Relaxed structures from a DFT study of an O vacancy near the interface of SiO2 on Si3N4

They can include metastable forms and reference structures, such as a clean host or a free molecule. Learned potentials proposed many of the starting structures, and made any amorphous part.

A periodic cell (H11N81O74Si97, charge +1, net moment 1 μB), relaxed in HSE06:
263
Lattice="11.3 0 0 0 11.3 0 0.0291 0.0511 25.4063" pbc="T T T"
O 6.319 10.242 0.127
Si 7.046 8.826 0.241
O 9.01 5.943 0.291
N 1.876 6.463 0.275
O 8.573 9.09 0.265
Si 3.223 9.729 0.31
O 10.67 10.669 0.338
Si 5.272 7.287 0.372
N 10.772 7.874 0.415
Si 9.606 2.218 0.675
O 5.044 5.779 0.701
O 11.057 2.896 0.928
N 1.702 9.247 0.866
Si 1.117 1.956 1.017
Si 6.203 4.647 1.015
N 4.195 8.418 0.955
N 3.785 11.148 1.092
Si 3.482 3.842 1.191
N 8.295 3.084 1.307
Si 5.504 10.976 1.285
Si 10.028 6.621 1.359
O 2.542 2.55 1.458
N 6.281 1.074 1.624
N 5.082 3.467 1.645
N 6.5 7.883 1.716
N 9.256 0.841 1.826
Si 1.575 6.126 1.913
Si 10.658 11.151 1.924
N 11.231 5.523 1.958
Si 7.785 1.593 2.115
N 0.707 0.892 2.261
N 2.752 4.939 2.276
N 7.115 5.247 2.372
Si 5.012 8.556 2.524
Si 1.328 9.186 2.562
Si 5.514 2.18 2.719
Si 8.059 3.888 2.82
N 9.123 7.116 2.832
N 11.007 9.76 2.849
N 5.271 10.17 2.842
Si 7.383 6.856 2.929
H 10.287 9.053 2.938
Si 3.749 11.077 2.889
N 1.525 7.534 3.048
N 7.068 2.566 3.428
Si 11.007 4.628 3.422
H 3.479 7.172 3.534
N 2.409 10.185 3.502
N 4.281 1.316 3.61
N 0.91 3.437 3.702
N 9.519 3.855 3.732
Si 0.723 1.713 3.844
Si 2.421 4.247 3.804
N 4.38 7.57 3.75
H 9.751 1.923 4.137
N 10.475 1.298 4.45
Si 9.652 6.739 4.483
N 6.797 7.379 4.514
N 11.158 6.019 4.593
N 2.428 5.669 4.691
Si 1.352 6.914 4.706
N 1.971 1.144 4.906
N 3.445 3.535 4.976
N 8.422 5.574 5.035
Si 3.525 1.877 5.115
Si 1.901 10.718 5.101
H 7.429 2.49 5.208
Si 5.236 7.202 5.188
Si 9.04 4.057 5.457
N 0.332 10.414 5.66
Si 10.289 0.312 5.777
N 9.251 7.797 5.79
Si 3.301 4.993 5.944
Si 7.781 6.864 5.874
N 8.081 2.743 5.957
N 4.867 5.663 6.007
N 1.873 7.688 6.193
N 3.081 10.139 6.229
N 8.925 10.684 6.258
H 10.802 5.104 6.412
H 5.557 10.673 6.411
N 5.078 8.279 6.558
N 4.187 1.536 6.674
N 10.136 4.392 6.68
Si 3.363 8.524 6.797
Si 9.3 9.087 6.873
Si 4.287 11.132 6.967
N 10.736 0.847 7.311
N 7.007 6.556 7.347
N 2.284 5.167 7.351
Si 5.8 5.266 7.418
Si 0.358 10.636 7.374
Si 7.482 2.493 7.548
N 6.072 3.542 7.635
Si 1.838 6.789 7.735
N 7.707 9.157 7.718
Si 7.99 10.896 7.742
Si 6.343 8.133 7.85
N 6.806 0.872 7.904
N 10.763 9.272 7.927
N 1.637 0.209 8.127
Si 4.686 2.548 8.084
N 0.586 3.164 8.239
Si 10.255 3.81 8.251
N 3.177 7.686 8.315
Si 0.538 1.498 8.403
N 8.942 2.714 8.497
Si 1.962 4.063 8.618
N 4.22 10.843 8.688
N 4.922 5.546 8.835
N 3.271 3.087 8.868
N 0.588 6.945 8.925
Si 5.671 0.368 9.228
N 8.889 11.159 9.177
Si 0.24 8.599 9.29
Si 4.312 7.015 9.437
Si 2.594 10.969 9.424
N 5.636 8.14 9.454
Si 9.418 1.455 9.576
N 10.228 4.862 9.601
H 5.289 4.984 9.593
N 5.1 1.857 9.695
N 1.691 9.546 9.848
N 11.1 1.272 9.96
N 1.722 4.835 10.148
H 9.411 4.781 10.186
Si 0.258 5.742 10.203
N 6.479 10.643 10.28
Si 3.569 2.295 10.407
N 2.413 0.993 10.652
Si 8.062 11.175 10.671
Si 5.887 9.133 10.84
N 10.91 8.674 10.881
N 8.45 1.572 10.968
N 3.878 6.488 11.024
H 8.807 7.029 11.039
Si 2.938 5.019 11.342
Si 0.656 0.856 11.366
Si 1.181 9.206 11.452
N 3.675 3.473 11.7
N 11.183 6.253 11.836
Si 9.978 7.532 11.768
O 7.071 8.739 11.91
N 4.491 9.159 11.902
N 8.719 10.755 12.223
Si 3.778 7.629 12.314
N 0.96 10.672 12.26
N 2.051 8.013 12.385
Si 9.091 1.168 12.482
N 10.796 1.589 12.586
O 2.245 5.417 12.768
Si 1.168 6.617 12.931
O 5.603 4.73 12.954
Si 7.458 9.929 12.996
N 6.106 11.05 13.019
Si 4.527 3.522 13.253
N 9.608 8.153 13.32
Si 4.63 10.231 13.302
H 10.189 8.957 13.535
O 3.282 11.112 13.493
O 5.408 2.225 13.571
O 8.044 1.641 13.653
N 4.656 7.048 13.758
Si 1.722 10.743 13.781
Si 6.517 1.139 13.938
Si 6.002 5.951 13.939
O 7.451 6.738 13.922
Si 0.118 1.874 14.132
O 1.162 3.094 14.218
O 0.854 6.891 14.508
Si 8.414 7.932 14.529
O 0.956 0.573 14.604
O 3.592 3.709 14.607
N 7.578 9.437 14.647
O 1.529 9.429 14.668
N 4.859 9.541 14.886
O 10.242 2.11 15.191
Si 4.523 7.918 15.249
Si 2.24 3.288 15.426
O 6.167 5.155 15.354
O 6.403 0.53 15.452
Si 1.54 8.031 15.457
Si 6.29 10.194 15.618
O 3.055 7.639 15.841
O 9.124 7.765 15.969
O 2.407 1.881 16.269
O 5.632 7.398 16.343
O 1.552 4.383 16.457
Si 6.331 5.97 16.737
Si 10.235 1.986 16.793
O 10.528 5.812 16.849
O 0.823 8.259 16.88
O 8.736 1.592 17.176
Si 9.309 6.791 17.242
O 6.137 9.978 17.231
O 0.075 0.963 17.288
O 7.836 6.096 17.33
Si 1.682 0.906 17.399
Si 0.229 4.668 17.39
O 10.593 3.374 17.493
O 1.96 10.584 17.527
O 5.505 5.146 17.818
Si 1.21 9.251 18.112
O 4.678 2.842 18.517
Si 7.967 1.791 18.568
Si 5.819 10.78 18.606
O 6.831 0.7 18.707
O 7.28 3.254 18.692
O 9.662 7.497 18.676
O 4.376 0.188 18.778
O 2.256 1.59 18.756
Si 5.82 3.946 18.834
O 11.088 9.682 18.768
O 0.616 5.053 18.9
Si 3.811 1.652 19.191
O 2.078 8.378 19.205
Si 9.973 8.825 19.569
O 9.047 1.441 19.712
O 8.544 9.533 19.809
O 6.011 9.823 19.911
O 5.769 4.684 20.276
O 3.802 6.53 20.272
Si 0.719 4.944 20.498
Si 2.471 7.451 20.49
O 3.857 2.048 20.76
O 1.807 3.79 20.797
Si 7.329 9.812 20.849
O 1.275 6.422 20.934
O 10.591 8.743 21.089
Si 8.914 0.959 21.245
Si 4.786 5.594 21.173
O 10.63 4.502 21.271
O 7.62 11.285 21.506
O 10.186 0.048 21.647
Si 3.078 3.192 21.587
O 2.862 8.45 21.724
O 8.85 2.397 22.004
O 3.957 4.486 22.025
O 7.188 8.674 22.011
O 5.604 6.54 22.199
Si 10.82 9.961 22.159
Si 10.003 3.479 22.399
O 1.101 10.282 22.393
O 11.191 2.481 22.848
O 2.582 2.433 22.904
Si 6.775 7.384 22.907
Si 2.187 9.225 22.955
O 8.048 6.425 23.212
O 10.112 9.482 23.544
Si 1.223 2.684 23.702
O 9.374 4.293 23.661
O 1.277 8.16 23.772
O 1.099 4.274 24.124
O 3.248 9.795 24.07
Si 8.368 5.327 24.374
Si 2.291 5.342 24.456
N 6.303 7.85 24.514
H 9.467 1.8 24.71
O 1.294 1.574 24.881
O 6.982 4.681 24.959
O 3.409 4.313 25.053
Si 10.101 9.353 25.143
Si 1.127 7.969 25.356

A periodic cell (H11N81O74Si97, charge +1, net moment 1 μB), relaxed in HSE06:
263
Lattice="11.3 0 0 0 11.3 0 0.0291 0.0511 25.4063" pbc="T T T"
O 6.317 10.154 0.156
O 9.019 5.892 0.34
N 1.876 6.505 0.324
Si 6.876 8.641 0.265
Si 3.213 9.765 0.313
O 10.467 10.571 0.341
N 10.739 7.851 0.411
Si 9.625 2.26 0.69
O 4.988 5.897 0.817
O 11.083 2.948 0.928
N 4.182 8.413 0.893
N 1.679 9.281 0.865
Si 1.129 1.992 1.034
Si 6.156 4.769 1.087
N 3.792 11.164 1.091
N 8.299 3.113 1.295
Si 3.499 3.827 1.287
Si 5.521 10.936 1.292
Si 10.021 6.606 1.394
O 2.556 2.542 1.544
N 6.28 1.058 1.619
N 5.098 3.506 1.705
N 9.268 0.887 1.832
N 6.621 7.969 1.841
Si 10.615 11.129 1.895
N 11.243 5.518 1.971
Si 1.561 6.146 1.972
Si 7.783 1.614 2.087
N 0.682 0.877 2.215
N 2.73 4.948 2.304
N 7.119 5.287 2.425
Si 5.061 8.465 2.454
Si 1.315 9.206 2.574
Si 5.528 2.168 2.73
Si 8.053 3.905 2.816
N 5.227 10.106 2.818
N 9.164 7.102 2.877
H 10.284 9.046 2.95
N 10.991 9.765 2.85
Si 3.759 11.05 2.891
Si 7.408 6.919 2.963
N 1.511 7.552 3.064
N 7.081 2.564 3.416
Si 11.006 4.619 3.436
H 3.577 7.008 3.521
N 2.396 10.193 3.503
N 4.3 1.294 3.621
N 0.903 3.42 3.706
N 9.517 3.854 3.729
N 4.416 7.523 3.728
Si 0.718 1.691 3.829
Si 2.404 4.238 3.835
H 9.74 1.879 4.108
N 10.475 1.278 4.443
Si 9.671 6.717 4.523
N 11.181 5.999 4.612
N 6.835 7.38 4.575
N 2.439 5.671 4.703
Si 1.362 6.918 4.724
N 1.971 1.139 4.895
N 3.442 3.528 4.987
Si 3.529 1.867 5.115
N 8.447 5.556 5.085
Si 1.904 10.715 5.105
H 7.43 2.471 5.208
Si 5.26 7.203 5.187
Si 9.05 4.029 5.459
N 0.337 10.407 5.666
Si 10.293 0.304 5.78
N 9.282 7.774 5.832
Si 7.803 6.847 5.917
N 8.083 2.719 5.957
Si 3.317 4.993 5.955
N 4.88 5.66 6.018
N 1.876 7.69 6.205
N 3.088 10.136 6.23
N 8.931 10.674 6.266
H 10.856 5.025 6.387
H 5.564 10.668 6.413
N 5.082 8.273 6.565
N 4.188 1.53 6.677
N 10.178 4.327 6.661
Si 3.371 8.52 6.803
Si 9.309 9.08 6.889
Si 4.294 11.127 6.969
N 10.744 0.846 7.311
N 2.288 5.165 7.357
Si 5.807 5.263 7.433
N 7.017 6.546 7.385
Si 0.364 10.634 7.378
Si 7.485 2.484 7.55
N 6.078 3.537 7.642
Si 1.842 6.788 7.743
N 7.711 9.151 7.729
Si 7.992 10.889 7.745
N 6.807 0.865 7.908
Si 6.346 8.127 7.859
N 10.771 9.276 7.941
N 1.644 0.203 8.132
Si 4.691 2.543 8.087
Si 10.267 3.793 8.248
N 0.599 3.154 8.258
N 3.18 7.684 8.323
Si 0.545 1.491 8.408
N 8.945 2.708 8.499
Si 1.97 4.061 8.624
N 4.224 10.839 8.691
N 4.919 5.539 8.846
N 3.28 3.086 8.873
N 0.593 6.947 8.933
Si 5.674 0.364 9.231
N 8.89 11.156 9.18
Si 0.249 8.6 9.298
Si 4.314 7.011 9.443
Si 2.601 10.966 9.428
N 5.636 8.139 9.463
Si 9.421 1.452 9.578
N 10.234 4.856 9.59
H 5.286 4.979 9.606
N 5.104 1.852 9.7
N 1.699 9.545 9.858
N 11.101 1.263 9.962
H 9.395 4.813 10.149
N 1.725 4.834 10.152
Si 0.259 5.739 10.202
N 6.481 10.64 10.287
Si 3.574 2.294 10.41
N 2.417 0.992 10.656
Si 8.065 11.173 10.673
Si 5.885 9.133 10.844
N 10.914 8.677 10.887
N 8.451 1.57 10.969
N 3.877 6.489 11.031
H 8.81 7.034 11.033
Si 2.939 5.02 11.346
Si 0.659 0.856 11.367
Si 1.184 9.209 11.46
N 3.678 3.473 11.704
N 11.181 6.251 11.835
Si 9.98 7.533 11.766
O 7.066 8.74 11.919
N 4.487 9.165 11.906
N 8.718 10.756 12.227
Si 3.776 7.633 12.316
N 0.96 10.675 12.266
N 2.05 8.014 12.393
Si 9.092 1.169 12.483
N 10.797 1.592 12.587
O 2.244 5.416 12.771
O 5.606 4.735 12.949
Si 1.166 6.616 12.93
Si 7.453 9.935 12.997
N 6.103 11.057 13.023
Si 4.53 3.528 13.253
N 9.61 8.156 13.318
Si 4.627 10.238 13.305
H 10.185 8.965 13.525
O 3.279 11.119 13.502
O 5.411 2.233 13.581
O 8.047 1.642 13.656
N 4.658 7.052 13.758
Si 1.719 10.749 13.787
Si 6.518 1.144 13.942
Si 6.005 5.957 13.932
O 7.453 6.742 13.918
Si 0.119 1.882 14.13
O 1.167 3.099 14.212
O 0.852 6.89 14.508
Si 8.413 7.939 14.522
O 0.951 0.578 14.61
O 3.595 3.721 14.608
N 7.576 9.442 14.647
O 1.527 9.434 14.672
N 4.857 9.548 14.89
O 10.246 2.133 15.191
Si 4.524 7.923 15.246
O 6.17 5.16 15.348
Si 2.241 3.297 15.421
O 6.405 0.534 15.457
Si 1.541 8.031 15.452
Si 6.29 10.198 15.62
O 3.056 7.641 15.837
O 9.121 7.776 15.964
O 2.41 1.889 16.262
O 5.634 7.406 16.34
O 1.548 4.386 16.458
Si 6.333 5.978 16.727
Si 10.236 1.996 16.791
O 10.516 5.81 16.823
O 0.824 8.255 16.876
O 8.739 1.589 17.172
Si 9.307 6.795 17.227
O 6.141 9.982 17.234
O 0.075 0.971 17.282
O 7.835 6.101 17.325
Si 1.681 0.913 17.385
Si 0.22 4.677 17.382
O 10.592 3.378 17.506
O 1.959 10.591 17.506
O 5.505 5.156 17.807
Si 1.2 9.267 18.093
O 4.684 2.814 18.413
Si 7.971 1.792 18.564
Si 5.824 10.782 18.609
O 6.836 0.702 18.712
O 2.256 1.589 18.746
O 7.278 3.255 18.671
O 9.664 7.502 18.66
O 11.07 9.704 18.729
O 4.377 0.186 18.784
Si 5.806 3.922 18.783
O 0.588 5.096 18.89
Si 3.818 1.663 19.149
O 2.061 8.411 19.206
Si 9.97 8.837 19.541
O 9.054 1.457 19.711
O 8.544 9.539 19.802
O 6.015 9.834 19.919
O 5.694 4.61 20.244
O 3.797 6.551 20.204
Si 0.696 4.973 20.485
Si 2.471 7.467 20.467
O 3.89 2.137 20.699
O 1.777 3.803 20.759
O 1.285 6.434 20.934
Si 7.337 9.823 20.852
O 10.614 8.75 21.047
Si 4.771 5.606 21.104
Si 8.939 0.966 21.243
O 10.607 4.545 21.27
Si 3.075 3.246 21.532
O 7.645 11.295 21.505
O 10.217 0.06 21.644
O 2.885 8.429 21.728
O 8.887 2.4 22.011
O 3.891 4.577 22.016
O 7.191 8.69 22.012
O 5.656 6.529 22.077
Si 10.835 9.954 22.132
Si 9.98 3.534 22.412
O 1.117 10.259 22.377
O 2.608 2.456 22.842
O 11.207 2.619 22.925
Si 6.745 7.395 22.885
Si 2.199 9.212 22.951
O 8.027 6.486 23.282
O 10.154 9.435 23.501
Si 1.296 2.813 23.669
O 9.299 4.326 23.657
O 1.328 8.114 23.78
O 1.291 4.49 23.903
O 3.235 9.811 24.067
Si 8.321 5.358 24.421
N 6.06 7.795 24.421
Si 2.413 5.399 24.608
H 9.52 1.829 24.725
O 1.384 1.743 24.876
O 6.91 4.77 25.015
O 3.431 4.278 25.127
Si 9.959 9.254 25.084
Si 4.741 7.219 25.304
O 8.441 8.838 25.333
Si 1.087 8.014 25.368

A periodic cell (H11N81O74Si97), relaxed in HSE06:
263
Lattice="11.3 0 0 0 11.3 0 0.0291 0.0511 25.4063" pbc="T T T"
O 8.399 8.83 0.002
O 6.282 10.126 0.138
Si 1.083 7.881 0.192
Si 6.85 8.605 0.261
Si 3.21 9.731 0.345
O 10.492 10.59 0.319
O 8.994 5.921 0.362
N 10.707 7.885 0.483
Si 9.646 2.265 0.665
O 11.117 2.945 0.831
O 4.991 5.908 0.835
N 4.15 8.345 0.855
N 1.665 9.338 0.933
Si 1.18 2.024 1.034
Si 6.143 4.817 1.116
N 3.792 11.159 1.094
Si 3.554 3.893 1.151
N 8.328 3.121 1.276
Si 5.522 10.923 1.283
Si 9.989 6.64 1.419
O 2.579 2.639 1.547
N 6.284 1.057 1.604
N 9.292 0.908 1.823
N 5.099 3.554 1.772
Si 1.515 6.332 1.827
N 6.617 7.964 1.85
N 11.234 5.567 1.939
Si 10.641 11.157 1.868
Si 7.793 1.621 2.057
N 2.693 5.073 2.076
N 0.698 0.925 2.217
N 7.144 5.297 2.442
Si 5.027 8.429 2.384
Si 1.308 9.269 2.622
Si 5.535 2.18 2.716
Si 8.073 3.91 2.792
N 5.223 10.072 2.802
N 9.152 7.118 2.914
N 10.981 9.839 2.885
Si 3.78 11.041 2.886
Si 7.401 6.937 2.967
H 10.279 9.114 2.975
N 1.466 7.625 3.104
N 7.108 2.561 3.396
Si 11.028 4.662 3.394
H 3.608 6.947 3.51
N 2.403 10.244 3.536
N 4.324 1.281 3.615
N 0.936 3.471 3.626
Si 2.443 4.309 3.643
N 9.539 3.884 3.706
N 4.409 7.524 3.711
Si 0.731 1.751 3.814
H 9.732 1.847 4.045
N 10.498 1.352 4.469
Si 9.676 6.713 4.537
N 2.464 5.7 4.596
N 11.19 6.003 4.614
N 6.839 7.378 4.591
Si 1.365 6.935 4.688
N 3.468 3.567 4.84
N 1.967 1.197 4.906
Si 3.536 1.91 5.057
N 8.465 5.551 5.125
Si 1.906 10.77 5.111
H 7.439 2.478 5.185
Si 5.254 7.224 5.163
Si 9.076 4.017 5.429
N 0.34 10.447 5.673
Si 10.3 0.341 5.775
N 9.281 7.776 5.848
N 8.089 2.72 5.942
Si 3.31 4.994 5.853
Si 7.802 6.843 5.924
N 4.862 5.679 6.004
N 1.891 7.683 6.187
N 3.07 10.162 6.247
H 10.935 4.939 6.327
N 8.939 10.696 6.258
H 5.55 10.707 6.393
N 10.232 4.272 6.62
N 5.075 8.296 6.551
N 4.178 1.577 6.651
Si 3.365 8.536 6.787
Si 9.305 9.094 6.877
Si 4.28 11.167 6.948
N 10.732 0.864 7.327
N 2.285 5.152 7.29
Si 5.786 5.282 7.413
N 7 6.561 7.39
Si 0.355 10.652 7.378
Si 7.486 2.505 7.529
N 6.079 3.557 7.631
Si 1.856 6.779 7.704
N 7.701 9.174 7.718
Si 7.989 10.907 7.725
Si 6.334 8.147 7.836
N 6.807 0.883 7.9
N 10.768 9.291 7.939
N 1.636 0.215 8.138
Si 4.694 2.562 8.066
Si 10.276 3.797 8.222
N 0.609 3.161 8.275
N 3.18 7.682 8.311
Si 0.545 1.502 8.413
N 8.94 2.729 8.493
Si 1.984 4.073 8.587
N 4.224 10.869 8.677
N 4.905 5.543 8.84
N 3.284 3.095 8.865
N 0.605 6.951 8.906
Si 5.675 0.383 9.218
N 8.882 11.168 9.169
Si 0.259 8.6 9.276
Si 4.311 7.019 9.43
Si 2.605 10.976 9.419
N 5.627 8.153 9.452
Si 9.418 1.463 9.56
N 10.242 4.869 9.561
H 5.296 4.99 9.592
N 5.11 1.871 9.693
N 1.708 9.549 9.852
N 11.095 1.271 9.968
H 9.397 4.839 10.11
N 1.744 4.857 10.12
Si 0.271 5.748 10.17
N 6.471 10.655 10.287
Si 3.575 2.3 10.395
N 2.419 0.997 10.658
Si 8.059 11.184 10.658
Si 5.883 9.139 10.831
N 10.921 8.672 10.873
N 8.449 1.579 10.958
N 3.891 6.493 11.032
H 8.815 7.027 11.012
Si 2.946 5.026 11.326
Si 0.659 0.859 11.363
Si 1.187 9.208 11.446
N 3.67 3.473 11.7
Si 9.986 7.525 11.745
N 11.19 6.248 11.815
O 7.069 8.739 11.905
N 4.496 9.158 11.914
N 8.714 10.762 12.216
Si 3.78 7.631 12.318
N 0.957 10.672 12.261
N 2.053 8.016 12.392
Si 9.084 1.176 12.469
N 10.79 1.586 12.593
O 2.245 5.412 12.757
Si 1.168 6.613 12.915
O 5.582 4.716 12.995
Si 7.457 9.931 12.983
N 6.103 11.049 13.025
Si 4.497 3.508 13.258
N 9.599 8.13 13.304
Si 4.631 10.226 13.309
H 10.177 8.935 13.522
O 3.278 11.096 13.51
O 8.027 1.658 13.633
O 5.381 2.213 13.589
N 4.647 7.05 13.778
Si 1.714 10.735 13.779
Si 6.511 1.141 13.934
Si 5.975 5.94 13.973
O 7.433 6.712 13.959
Si 0.087 1.853 14.148
O 1.078 3.113 14.288
O 0.855 6.88 14.499
Si 8.408 7.921 14.517
O 0.969 0.577 14.605
O 3.546 3.677 14.609
N 7.583 9.431 14.633
O 1.498 9.428 14.676
N 4.867 9.547 14.902
O 10.188 2.006 15.201
Si 4.518 7.928 15.263
O 6.106 5.154 15.405
O 6.423 0.531 15.451
Si 2.203 3.284 15.452
Si 1.527 8.023 15.453
Si 6.311 10.195 15.613
O 3.046 7.655 15.848
O 9.123 7.768 15.959
O 2.356 1.875 16.298
O 5.614 7.409 16.375
O 1.572 4.402 16.496
Si 10.199 1.961 16.805
O 10.521 5.811 16.832
Si 6.314 5.984 16.772
O 0.81 8.229 16.881
O 8.696 1.638 17.234
Si 9.305 6.792 17.229
O 6.199 9.979 17.23
O 0.029 0.937 17.327
O 7.836 6.091 17.314
Si 1.637 0.875 17.412
O 10.598 3.366 17.438
Si 0.217 4.671 17.387
O 1.927 10.556 17.532
O 5.523 5.204 17.918
Si 1.18 9.219 18.122
O 4.652 2.798 18.323
Si 7.942 1.812 18.639
Si 5.84 10.765 18.603
O 4.377 0.156 18.705
O 9.645 7.485 18.667
O 11.055 9.668 18.75
O 6.812 0.713 18.751
O 2.244 1.545 18.767
O 7.218 3.263 18.789
Si 5.728 3.902 18.83
O 0.536 5.035 18.917
Si 3.825 1.628 19.082
O 2.028 8.339 19.228
Si 9.947 8.812 19.568
O 9.032 1.465 19.769
O 8.522 9.524 19.798
O 6.003 9.823 19.915
O 5.429 4.457 20.326
O 3.687 6.467 20.363
Si 0.669 4.919 20.512
O 3.96 2.112 20.632
Si 2.374 7.438 20.552
O 1.855 3.817 20.715
Si 7.32 9.788 20.867
O 1.18 6.396 20.962
O 10.579 8.708 21.068
Si 4.711 5.575 21.227
Si 8.935 0.925 21.294
O 10.624 4.426 21.307
Si 3.037 3.085 21.497
O 7.632 11.259 21.523
O 10.214 11.308 21.649
O 2.753 8.41 21.777
O 5.759 6.425 22.046
O 7.17 8.638 21.992
O 8.894 2.34 22.091
O 3.824 4.46 22.247
Si 10.795 9.893 22.188
Si 9.985 3.476 22.503
O 1.054 10.155 22.504
O 2.526 2.168 22.682
Si 6.761 7.362 22.93
O 11.209 2.583 23.041
Si 2.132 9.093 23.101
O 8.063 6.457 23.276
O 10.044 9.392 23.514
Si 1.364 2.7 23.668
O 9.306 4.308 23.707
O 1.639 4.334 23.754
Si 3.15 4.979 23.869
N 3.533 6.53 24.046
O 1.275 8.042 23.991
O 3.199 9.797 24.101
N 6.085 7.752 24.438
Si 8.315 5.357 24.456
H 9.49 1.804 24.718
O 1.501 1.683 24.903
O 3.765 3.939 24.947
O 6.91 4.761 25.037
Si 4.618 7.123 25.145
Si 9.949 9.252 25.118
